Relaxed point defects in CuInSnSe4 (I-4)

Each is one defect in a periodic cell, named by the atoms that it adds and removes. Nearby atoms may have rearranged, and its site needn't be the most stable one. Unless it was free, the lattice is the bulk crystal's, which may come from another functional.

One interstitial B atom (BCu8In8Se32Sn8, charge +2, atomic moments summing to 0.7 μB), relaxed in r2SCAN:
57
Lattice="-11.5549 0 0 0 -11.5549 0 -5.7774 -5.7774 11.3525" pbc="T T T"
Cu -5.835 -11.556 0.011
Cu -11.488 -11.547 0.013
Se -4.319 -1.252 1.445
Se -7.365 -10.411 1.491
Se -1.449 -10.292 1.451
Se -10.101 -7.038 1.464
Se -7.228 -4.514 1.467
Se -9.965 -1.151 1.49
Se -4.155 -6.88 1.553
Se -1.616 -4.662 1.556
Sn -5.852 -8.74 2.822
Sn -11.586 -8.643 2.763
B -2.894 -5.77 2.813
Sn -5.743 -2.905 2.759
Sn -11.482 -2.815 2.827
Se -13.324 -7.051 4.135
Se -4.017 -4.502 4.14
Se -13.185 -12.951 4.168
Se -4.149 -10.156 4.17
Se -7.446 -7.192 4.172
Se -9.899 -4.37 4.171
Se -7.278 -13.118 4.285
Se -10.057 -9.999 4.282
Cu -14.293 -14.411 5.688
In -5.711 -11.564 5.706
In -11.625 -11.544 5.712
Cu -3.042 -8.698 5.692
Cu -8.664 -8.613 5.689
In -5.831 -5.938 5.73
In -11.511 -5.641 5.726
Cu -8.674 -2.959 5.693
Se -10.112 -13.175 7.094
Se -7.218 -9.939 7.094
Se -10.131 -7.36 7.146
Se -7.194 -4.203 7.14
Se -4.271 -13.195 7.15
Se -13.053 -9.9 7.155
Se -4.352 -7.433 7.228
Se -12.981 -4.13 7.217
Sn -8.661 -11.561 8.454
Sn -14.445 -11.547 8.581
Sn -14.442 -5.779 8.551
Sn -8.668 -5.776 8.578
Se -16.094 -15.845 9.83
Se -7.006 -13.034 9.774
Se -10.314 -10.081 9.768
Se -12.794 -7.258 9.84
Se -10.292 -15.834 9.959
Se -12.798 -13.002 9.96
Se -16.101 -10.094 9.955
Se -7.04 -7.256 9.969
In -8.563 -14.412 11.311
Cu -5.803 -11.67 11.335
Cu -11.531 -11.436 11.335
In -8.767 -8.693 11.307
In -14.454 -14.495 11.351
In -14.433 -8.618 11.35

One interstitial Mg atom (Cu8In8MgSe32Sn8, charge +2), relaxed in r2SCAN:
57
Lattice="-11.5549 0 0 0 -11.5549 0 -5.7774 -5.7774 11.3525" pbc="T T T"
Se -10.181 -7.163 1.315
Se -7.074 -4.411 1.31
Se -1.424 -10.318 1.44
Se -4.27 -1.266 1.424
Se -7.192 -10.33 1.461
Se -4.257 -7.069 1.466
Se -1.445 -4.525 1.461
Se -10.062 -1.261 1.47
Sn -5.662 -8.755 2.775
Mg -8.627 -5.779 2.817
Sn -11.603 -2.839 2.777
Sn -11.57 -8.761 2.887
Sn -5.672 -2.824 2.882
Se -13.167 -12.971 4.206
Se -7.365 -12.959 4.173
Se -9.884 -10.18 4.19
Se -4.098 -10.163 4.219
Se -13.157 -7.212 4.169
Se -4.093 -4.371 4.176
Se -7.254 -7.347 4.321
Se -10.01 -4.243 4.334
Cu -8.519 -14.366 5.716
In -11.515 -11.588 5.701
In -5.736 -11.567 5.705
Cu -8.728 -8.775 5.731
Cu -14.389 -8.685 5.655
In -5.662 -5.734 5.739
Cu -14.425 -2.899 5.661
In -11.595 -5.87 5.756
Se -4.3 -13.199 7.146
Se -12.951 -9.946 7.132
Se -4.278 -7.425 7.132
Se -12.98 -4.162 7.13
Se -7.168 -4.168 7.148
Se -10.062 -13.195 7.152
Se -7.179 -9.953 7.154
Se -10.078 -7.423 7.168
Sn -14.401 -11.571 8.493
Sn -8.626 -11.572 8.516
Sn -14.412 -5.788 8.504
Sn -8.619 -5.791 8.524
Se -12.769 -13.043 9.838
Se -16.046 -10.102 9.828
Se -10.264 -10.113 9.845
Se -16.046 -15.896 9.855
Se -10.256 -15.881 9.852
Se -7.002 -13.035 9.852
Se -6.993 -7.257 9.863
Se -12.78 -7.235 9.856
In -14.337 -14.536 11.261
In -8.617 -14.467 11.316
Cu -11.424 -11.681 11.28
Cu -5.83 -11.476 11.277
In -8.639 -8.682 11.305
In -14.484 -8.601 11.255
Cu -17.294 -5.807 11.338
Cu -11.512 -5.785 11.324

One interstitial Mg atom (Cu8In8MgSe32Sn8), relaxed in r2SCAN:
57
Lattice="-11.5549 0 0 0 -11.5549 0 -5.7774 -5.7774 11.3525" pbc="T T T"
Cu -0.114 -11.558 0.027
Cu -5.642 -0.021 0.021
Se -4.459 -7.158 1.339
Se -1.308 -4.408 1.333
Se -7.177 -10.273 1.415
Se -10.136 -1.301 1.418
Se -1.73 -10.563 1.534
Se -9.756 -6.801 1.493
Se -7.556 -4.772 1.495
Se -4.006 -0.997 1.52
Sn -11.467 -8.731 2.478
Sn -5.899 -2.774 2.45
Sn -5.831 -8.735 2.933
Mg -2.9 -5.76 2.869
Sn -11.499 -2.834 2.931
Se -7.43 -12.969 4.158
Se -9.931 -10.106 4.154
Se -13.147 -12.983 4.283
Se -4.193 -10.13 4.304
Se -13.054 -7.339 4.278
Se -7.391 -7.216 4.274
Se -9.95 -4.343 4.295
Se -4.314 -4.176 4.251
Cu -14.38 -14.426 5.75
Cu -8.657 -14.38 5.676
In -5.872 -11.627 5.691
In -11.472 -11.483 5.676
Cu -8.679 -8.717 5.69
In -5.771 -5.77 5.729
Cu -2.957 -8.677 5.751
In -11.569 -5.775 5.758
Se -12.984 -9.927 7.148
Se -7.229 -4.134 7.134
Se -4.352 -13.188 7.152
Se -10.094 -13.135 7.181
Se -7.24 -9.962 7.189
Se -10.108 -7.419 7.152
Se -4.322 -7.351 7.206
Se -13.016 -4.181 7.216
Sn -14.441 -11.561 8.471
Sn -8.659 -5.779 8.484
Sn -8.669 -11.552 8.609
Sn -14.443 -5.776 8.648
Se -12.772 -13.037 9.741
Se -16.113 -10.078 9.733
Se -10.321 -15.86 9.771
Se -6.997 -7.252 9.776
Se -16.067 -15.851 10.005
Se -7.045 -13.034 9.989
Se -10.297 -10.076 9.99
Se -12.822 -7.259 10.004
In -8.634 -14.63 11.326
In -14.368 -14.343 11.344
Cu -17.116 -11.649 11.303
Cu -11.756 -11.486 11.312
In -14.508 -8.792 11.341
In -8.685 -8.497 11.316

One interstitial Mg atom (Cu8In8MgSe32Sn8, charge +1, atomic moments summing to 0.7 μB), relaxed in r2SCAN:
57
Lattice="-11.5549 0 0 0 -11.5549 0 -5.7774 -5.7774 11.3525" pbc="T T T"
Cu -0.061 -11.546 0.007
Cu -5.704 -0.016 0.002
Se -4.455 -7.15 1.328
Se -1.32 -4.406 1.325
Se -7.205 -10.287 1.423
Se -10.116 -1.276 1.426
Se -1.58 -10.425 1.503
Se -9.921 -6.945 1.476
Se -7.396 -4.623 1.482
Se -4.174 -1.136 1.489
Sn -11.463 -8.737 2.682
Sn -5.885 -2.793 2.67
Mg -2.894 -5.768 2.844
Sn -5.835 -8.738 2.911
Sn -11.497 -2.823 2.91
Se -13.165 -12.968 4.238
Se -7.451 -12.938 4.208
Se -9.897 -10.151 4.207
Se -7.407 -7.209 4.232
Se -9.932 -4.349 4.243
Se -4.174 -10.145 4.251
Se -13.071 -7.322 4.327
Se -4.281 -4.214 4.312
Cu -14.371 -14.386 5.745
Cu -8.672 -14.406 5.676
In -5.83 -11.584 5.712
In -11.511 -11.526 5.702
Cu -8.666 -8.694 5.688
Cu -2.967 -8.722 5.745
In -5.811 -5.819 5.754
In -11.527 -5.733 5.768
Se -10.102 -7.408 7.15
Se -7.234 -4.143 7.136
Se -10.107 -13.164 7.177
Se -4.347 -13.177 7.159
Se -12.986 -9.933 7.155
Se -7.228 -9.937 7.182
Se -4.327 -7.386 7.194
Se -13.007 -4.156 7.198
Sn -14.442 -11.557 8.496
Sn -8.661 -5.777 8.504
Sn -8.665 -11.557 8.561
Sn -14.441 -5.777 8.594
Se -10.313 -15.867 9.811
Se -12.788 -13.025 9.792
Se -16.095 -10.086 9.789
Se -7.008 -7.239 9.815
Se -16.072 -15.86 9.929
Se -7.038 -13.03 9.923
Se -10.301 -10.081 9.909
Se -12.817 -7.249 9.94
In -8.619 -14.576 11.298
In -14.394 -14.399 11.321
Cu -17.172 -11.656 11.293
Cu -11.709 -11.466 11.296
In -14.486 -8.726 11.327
In -8.708 -8.545 11.283

One interstitial Ag atom (AgCu8In8Se32Sn8, charge -1), relaxed in r2SCAN:
57
Lattice="-11.5549 0 0 0 -11.5549 0 -5.7774 -5.7774 11.3525" pbc="T T T"
Cu -0.095 -11.559 0.018
In -2.883 -8.828 0.004
In -8.598 -8.582 0.009
In -8.722 -3.003 0.002
Cu -5.656 -0.012 0.009
Se -4.494 -7.165 1.312
Se -1.268 -4.407 1.301
Se -7.19 -10.292 1.427
Se -10.121 -1.286 1.426
Se -1.712 -10.552 1.521
Se -9.764 -6.799 1.48
Se -7.557 -4.773 1.493
Se -4.026 -1.008 1.506
Sn -11.48 -8.714 2.513
Sn -5.891 -2.788 2.484
Sn -5.815 -8.724 2.902
Ag -2.894 -5.758 2.911
Sn -11.513 -2.849 2.897
Se -9.915 -10.127 4.149
Se -7.449 -12.948 4.158
Se -13.138 -12.98 4.274
Se -4.206 -10.14 4.302
Se -13.028 -7.415 4.319
Se -7.376 -7.228 4.275
Se -9.963 -4.329 4.3
Se -4.343 -4.096 4.284
Cu -8.655 -14.37 5.681
In -5.886 -11.622 5.692
In -11.463 -11.493 5.667
Cu -8.677 -8.728 5.687
In -11.583 -5.803 5.726
In -5.755 -5.735 5.689
Cu -14.385 -14.393 5.76
Cu -2.96 -8.708 5.764
Se -12.978 -9.946 7.149
Se -10.098 -7.417 7.147
Se -7.236 -4.138 7.135
Se -4.365 -13.177 7.164
Se -10.096 -13.135 7.194
Se -7.244 -9.962 7.204
Se -4.329 -7.341 7.181
Se -13.014 -4.185 7.194
Sn -14.437 -11.568 8.479
Sn -8.656 -5.783 8.487
Sn -8.674 -11.552 8.625
Sn -14.445 -5.776 8.625
Se -12.785 -13.058 9.746
Se -16.088 -10.054 9.718
Se -10.314 -15.862 9.769
Se -6.999 -7.252 9.78
Se -16.061 -15.849 9.991
Se -7.049 -13.032 9.997
Se -10.297 -10.074 10.005
Se -12.828 -7.259 9.99
Cu -17.103 -11.62 11.279
Cu -11.764 -11.505 11.308
In -8.655 -8.521 11.35

One interstitial Ag atom (AgCu16In16Se64Sn16, charge +1), relaxed in r2SCAN:
113
Lattice="0 -11.5549 -11.3525 -11.5549 0 -11.3525 11.5549 0 -11.3525" pbc="T T T"
Se 1.623 -10.12 -29.857
In 0.011 -11.528 -28.363
Cu 2.881 -8.672 -28.365
In 0.001 -5.779 -28.377
Se -1.449 -9.924 -26.917
Se 4.338 -9.944 -26.913
Se 1.438 -7.395 -26.909
Sn -2.881 -5.78 -25.55
Sn -2.872 -11.553 -25.534
Sn 2.888 -5.787 -25.535
Se -4.503 -10.11 -24.179
Se 1.27 -10.096 -24.176
Se 7.042 -10.094 -24.174
Se -1.253 -7.247 -24.188
Se 4.527 -7.237 -24.188
Se 1.284 -4.319 -24.183
Cu 0.114 -5.876 -22.755
Cu 5.775 -11.552 -22.706
In -2.84 -8.717 -22.737
In 2.922 -8.682 -22.721
In 8.666 -8.667 -22.7
Se -4.493 -7.152 -21.409
Se -1.295 -4.411 -21.393
Se -7.253 -10.309 -21.257
Se 1.47 -1.247 -21.257
Se -1.438 -10.307 -21.222
Se 4.339 -10.282 -21.23
Se 10.12 -10.279 -21.248
Se 1.496 -7.072 -21.221
Se 7.223 -7.051 -21.238
Se 4.34 -4.511 -21.242
Sn 0.081 -8.735 -19.88
Sn 5.783 -8.663 -19.856
Sn 5.785 -2.899 -19.862
Sn -5.828 -8.726 -19.839
Ag -2.897 -5.797 -19.84
Sn 0.048 -2.831 -19.837
Se -4.172 -10.167 -18.511
Se 1.664 -10.171 -18.469
Se 7.404 -10.131 -18.505
Se -7.425 -7.214 -18.51
Se 4.161 -7.217 -18.482
Se 9.935 -7.2 -18.507
Se 1.642 -4.357 -18.526
Se 7.403 -4.349 -18.492
Se -1.612 -1.397 -18.507
Se 4.157 -1.431 -18.519
Se -1.496 -7.388 -18.327
Se -4.289 -4.185 -18.337
Cu 2.892 -2.887 -17.052
In 5.78 -11.535 -17.014
Cu -2.991 -8.782 -16.953
Cu 2.894 -8.672 -17.003
Cu 8.665 -8.662 -17.048
In -5.843 -5.822 -16.973
In 5.781 -5.777 -17.02
In 0.055 -5.734 -16.98
Cu 8.665 -2.895 -17.008
Cu -2.82 -2.786 -16.967
In 5.763 -0.032 -17.008
Se 7.226 -7.4 -15.562
Se -7.247 -4.154 -15.557
Se -1.444 -4.153 -15.554
Se 4.329 -4.156 -15.572
Se 10.124 -4.158 -15.553
Se 1.45 -1.615 -15.575
Se -1.442 -9.96 -15.538
Se 4.342 -9.931 -15.539
Se -4.343 -7.399 -15.543
Se 1.453 -7.394 -15.546
Se -4.343 -1.596 -15.536
Se 7.216 -1.631 -15.549
Sn -2.887 -5.776 -14.169
Sn 2.887 -5.763 -14.187
Sn -8.661 0 -14.178
Sn 2.888 -0.002 -14.186
Sn 8.653 -0.007 -14.177
Se 7.042 -4.303 -12.855
Se 1.263 -10.089 -12.84
Se -1.262 -7.244 -12.827
Se 4.494 -7.242 -12.849
Se -4.513 -4.311 -12.828
Se 1.251 -4.319 -12.833
Se -7.034 -1.465 -12.833
Se -1.26 -1.467 -12.827
Se 4.507 -1.461 -12.821
Se 10.287 -1.451 -12.828
Cu 0.009 -11.544 -11.37
In 2.873 -8.662 -11.355
Cu -5.769 -5.779 -11.361
Cu -0.006 -5.778 -11.355
Cu 5.674 -5.677 -11.444
In -8.646 -2.891 -11.351
In 2.857 -2.875 -11.368
In 8.625 -2.842 -11.385
Cu -5.779 -0.007 -11.359
Cu 0.003 -0.007 -11.359
In -2.885 -2.889 -11.347
Se 1.443 -7.045 -9.889
Se -1.445 -4.504 -9.884
Se 4.294 -4.492 -9.887
Se -4.335 -1.278 -9.891
Se 1.439 -1.273 -9.878
Se 7.22 -1.254 -9.87
Sn -0.001 -8.661 -8.51
Sn -0.005 -2.892 -8.503
Sn 5.696 -2.828 -8.534
Se 1.62 -4.344 -7.141
Se -1.625 -1.437 -7.135
Se 4.116 -1.382 -7.127
Cu 2.867 -2.87 -5.673
In 0 -0.021 -5.658
Se 1.439 -1.621 -4.182

One interstitial Ag atom (AgCu16In16Se64Sn16, atomic moments summing to 0.7 μB), relaxed in r2SCAN:
113
Lattice="0 -11.5549 -11.3525 -11.5549 0 -11.3525 11.5549 0 -11.3525" pbc="T T T"
Se 1.627 -10.117 -29.845
In 0.023 -11.528 -28.354
Cu 2.887 -8.67 -28.357
In -0.01 -5.781 -28.369
Se -1.451 -9.93 -26.909
Se 4.337 -9.944 -26.897
Se 1.443 -7.39 -26.904
Sn -2.885 -5.78 -25.532
Se -4.524 -10.104 -24.2
Se 1.274 -10.1 -24.152
Se 7.041 -10.086 -24.192
Se -1.256 -7.248 -24.174
Se 4.542 -7.238 -24.213
Se 1.287 -4.296 -24.223
Cu 0.144 -5.859 -22.785
Cu 5.796 -11.542 -22.694
In -2.852 -8.74 -22.74
In 8.661 -8.679 -22.698
In 2.927 -8.649 -22.724
Cu 5.771 -5.779 -22.71
Se -4.492 -7.155 -21.405
Se -1.282 -4.399 -21.411
Se -7.25 -10.305 -21.259
Se 1.471 -1.247 -21.264
Se -1.495 -10.352 -21.233
Se 4.35 -10.261 -21.242
Se 10.1 -10.295 -21.244
Se 1.545 -7.005 -21.241
Se 7.227 -7.045 -21.244
Se 4.311 -4.528 -21.24
Sn 0.086 -8.731 -19.932
Sn 5.79 -8.652 -19.853
Sn 5.781 -2.9 -19.869
Sn -5.827 -8.727 -19.833
Ag -2.882 -5.774 -19.845
Sn 0.051 -2.828 -19.837
Se -4.177 -10.164 -18.493
Se 1.679 -10.195 -18.501
Se 7.398 -10.121 -18.488
Se -7.416 -7.212 -18.496
Se 4.163 -7.217 -18.476
Se 9.926 -7.199 -18.495
Se 7.408 -4.354 -18.488
Se 1.634 -4.35 -18.504
Se -1.603 -1.397 -18.496
Se 4.149 -1.436 -18.502
Se -1.503 -7.386 -18.33
Se -4.286 -4.172 -18.344
In 5.75 -11.536 -17.028
Cu -2.99 -8.763 -16.95
Cu 2.884 -8.7 -17.031
Cu 8.661 -8.654 -17.024
In -5.814 -5.814 -16.983
In 5.787 -5.772 -17.015
In 0.026 -5.734 -16.981
Cu 2.879 -2.878 -17.025
Cu 8.664 -2.895 -17.006
Cu -2.81 -2.796 -16.965
In 5.75 -0.032 -17.001
Se -1.437 -9.959 -15.553
Se 1.45 -7.399 -15.575
Se 4.325 -4.161 -15.563
Se -7.236 -4.148 -15.578
Se -4.35 -1.593 -15.558
Se 4.34 -9.925 -15.533
Se -4.355 -7.403 -15.524
Se 7.217 -7.396 -15.544
Se 10.118 -4.158 -15.542
Se -1.436 -4.14 -15.531
Se 1.441 -1.613 -15.547
Se 7.218 -1.624 -15.545
Sn -8.651 -5.776 -14.194
Sn -2.891 -5.773 -14.165
Sn 2.876 -5.777 -14.196
Sn -8.665 0 -14.181
Sn -2.891 -0.001 -14.188
Sn 2.891 -0.002 -14.163
Sn 8.662 -0.001 -14.183
Se 4.491 -7.258 -12.87
Se 1.237 -4.322 -12.855
Se -1.27 -1.48 -12.855
Se 10.3 -1.457 -12.854
Se 1.261 -10.092 -12.833
Se -1.271 -7.243 -12.818
Se -4.512 -4.31 -12.813
Se 7.039 -4.312 -12.826
Se -7.038 -1.462 -12.83
Se 4.504 -1.459 -12.793
Cu -0.004 -11.549 -11.372
In 2.872 -8.656 -11.356
Cu 0 -5.78 -11.355
Cu 5.642 -5.699 -11.435
In -8.65 -2.898 -11.358
In 2.848 -2.906 -11.369
In 8.631 -2.818 -11.39
Cu -5.774 -0.008 -11.359
Cu -0.034 -0.017 -11.369
In -2.885 -2.875 -11.343
Se 1.463 -7.029 -9.887
Se -1.451 -4.508 -9.891
Se 4.245 -4.545 -9.888
Se -4.318 -1.257 -9.885
Se 1.416 -1.289 -9.902
Se 7.276 -1.208 -9.876
Sn 5.686 -2.813 -8.579
Sn -0.002 -8.659 -8.516
Sn -0.013 -2.899 -8.502
Se 1.613 -4.347 -7.136
Se -1.622 -1.44 -7.127
Se 4.089 -1.36 -7.15
Cu 2.877 -2.864 -5.692
In 0.021 -0.014 -5.671
Se 1.437 -1.626 -4.183

One interstitial Al atom (AlCu8In8Se32Sn8, charge +3), relaxed in r2SCAN:
57
Lattice="-11.5549 0 0 0 -11.5549 0 -5.7774 -5.7774 11.3525" pbc="T T T"
Se -7.222 -10.241 1.419
Se -10.107 -7.008 1.448
Se -4.377 -7.041 1.363
Se -1.455 -4.459 1.365
Se -10.158 -1.263 1.426
Se -1.496 -10.286 1.465
Se -7.271 -4.498 1.458
Se -4.318 -1.22 1.459
Sn -11.506 -8.705 2.734
Sn -5.856 -2.81 2.734
Al -2.914 -5.754 2.813
Sn -5.854 -8.705 2.915
Sn -11.526 -2.808 2.916
Se -7.407 -12.979 4.198
Se -13.221 -12.929 4.172
Se -9.967 -10.082 4.219
Se -4.157 -10.132 4.177
Se -7.448 -7.147 4.163
Se -9.931 -4.362 4.168
Se -13.17 -7.213 4.254
Se -4.202 -4.298 4.266
Cu -8.7 -2.886 5.639
Cu -14.341 -14.333 5.731
In -11.589 -11.522 5.694
In -5.788 -11.55 5.688
Cu -3.023 -8.717 5.716
Cu -8.672 -8.62 5.651
In -5.867 -5.871 5.775
In -11.507 -5.651 5.774
Se -10.137 -13.168 7.103
Se -4.345 -13.167 7.14
Se -13.03 -9.899 7.138
Se -7.231 -9.9 7.101
Se -10.127 -7.376 7.127
Se -7.244 -4.132 7.115
Se -4.357 -7.404 7.193
Se -13.01 -4.114 7.192
Sn -8.686 -11.534 8.442
Sn -14.471 -11.527 8.51
Sn -14.462 -5.759 8.545
Sn -8.686 -5.75 8.508
Se -7.043 -12.999 9.786
Se -16.119 -10.071 9.848
Se -10.34 -10.066 9.773
Se -16.098 -15.843 9.865
Se -10.324 -15.843 9.859
Se -12.823 -12.977 9.851
Se -12.836 -7.222 9.881
Se -7.057 -7.214 9.864
In -8.579 -14.491 11.224
In -8.804 -8.576 11.215
Cu -5.814 -17.293 11.33
In -14.452 -14.408 11.301
Cu -5.744 -11.643 11.264
Cu -11.639 -11.413 11.267
In -14.485 -8.654 11.312
Cu -11.561 -5.773 11.333

One interstitial Al atom (AlCu8In8Se32Sn8, charge +1), loosely relaxed in r2SCAN:
57
Lattice="-11.5549 0 0 0 -11.5549 0 -5.7774 -5.7774 11.3525" pbc="T T T"
Se -7.607 -10.591 1.412
Se -1.419 -10.284 1.436
Se -10.098 -7.051 1.433
Se -4.283 -6.961 1.368
Se -1.524 -4.554 1.373
Se -7.25 -4.472 1.432
Se -4.378 -1.237 1.431
Se -9.751 -0.93 1.408
Sn -5.987 -8.789 2.649
Sn -11.441 -2.669 2.652
Sn -11.512 -8.69 2.779
Sn -5.845 -2.83 2.776
Al -2.909 -5.756 2.852
Se -4.21 -10.101 4.118
Se -9.935 -4.308 4.119
Se -13.205 -12.932 4.159
Se -7.474 -7.17 4.156
Se -7.366 -13.021 4.29
Se -10.016 -10.043 4.325
Se -13.156 -7.208 4.307
Se -4.22 -4.315 4.317
Cu -14.343 -14.326 5.711
In -11.662 -11.565 5.704
In -5.725 -11.491 5.67
Cu -3.045 -8.751 5.705
Cu -8.665 -8.573 5.702
In -11.432 -5.581 5.735
Cu -8.723 -2.926 5.683
In -5.949 -5.929 5.764
Se -10.142 -13.164 7.12
Se -7.231 -9.906 7.112
Se -4.336 -13.132 7.156
Se -13.05 -9.91 7.168
Se -4.367 -7.413 7.173
Se -10.131 -7.329 7.171
Se -7.257 -4.16 7.168
Se -13.004 -4.106 7.165
Sn -8.676 -11.541 8.448
Sn -14.452 -5.767 8.488
Sn -14.478 -11.521 8.568
Sn -8.697 -5.741 8.598
Se -16.129 -15.812 9.708
Se -7.019 -13.032 9.748
Se -10.337 -10.044 9.732
Se -12.783 -7.269 9.731
Se -12.849 -12.995 9.925
Se -16.104 -10.053 9.942
Se -10.327 -15.833 9.985
Se -7.058 -7.208 9.97
Cu -17.215 -17.276 11.317
In -14.494 -14.529 11.291
In -8.558 -14.423 11.293
Cu -5.766 -11.673 11.277
Cu -11.595 -11.407 11.262
In -14.423 -8.556 11.304
In -8.8 -8.649 11.278
Cu -11.698 -5.801 11.33

One interstitial Al atom (AlCu8In8Se32Sn8, charge +2, atomic moments summing to 0.7 μB), relaxed in r2SCAN:
57
Lattice="-11.5549 0 0 0 -11.5549 0 -5.7774 -5.7774 11.3525" pbc="T T T"
Se -7.415 -10.412 1.431
Se -1.455 -10.284 1.443
Se -10.105 -7.03 1.431
Se -4.334 -7.013 1.363
Se -7.262 -4.482 1.435
Se -1.482 -4.495 1.364
Se -4.354 -1.224 1.434
Se -9.951 -1.104 1.429
Sn -5.854 -2.814 2.747
Sn -5.93 -8.762 2.822
Sn -11.508 -8.697 2.751
Al -2.911 -5.752 2.808
Sn -11.458 -2.735 2.823
Se -13.205 -12.909 4.169
Se -4.181 -10.149 4.156
Se -7.485 -7.152 4.165
Se -9.901 -4.351 4.154
Se -7.386 -13.004 4.252
Se -9.992 -10.055 4.277
Se -13.167 -7.208 4.27
Se -4.211 -4.305 4.278
Cu -14.342 -14.331 5.698
In -11.627 -11.524 5.712
In -5.756 -11.538 5.697
Cu -3.046 -8.731 5.694
Cu -8.67 -8.594 5.688
In -11.467 -5.626 5.748
Cu -8.711 -2.907 5.675
In -5.915 -5.889 5.76
Se -10.142 -13.157 7.113
Se -7.231 -9.909 7.111
Se -4.33 -13.164 7.152
Se -13.052 -9.888 7.154
Se -10.137 -7.358 7.159
Se -4.366 -7.399 7.169
Se -13.01 -4.114 7.161
Se -7.244 -4.141 7.152
Sn -14.472 -11.525 8.536
Sn -8.679 -11.54 8.456
Sn -14.458 -5.761 8.51
Sn -8.692 -5.747 8.552
Se -16.116 -15.83 9.782
Se -7.023 -13.021 9.761
Se -10.341 -10.058 9.752
Se -12.803 -7.241 9.792
Se -10.322 -15.836 9.917
Se -12.836 -12.985 9.89
Se -16.109 -10.066 9.891
Se -7.062 -7.211 9.918
In -8.804 -8.616 11.246
Cu -17.282 -17.294 11.327
In -14.474 -14.474 11.294
In -8.569 -14.452 11.256
Cu -5.763 -11.655 11.269
Cu -11.613 -11.415 11.269
In -14.452 -8.598 11.296
Cu -11.642 -5.774 11.329
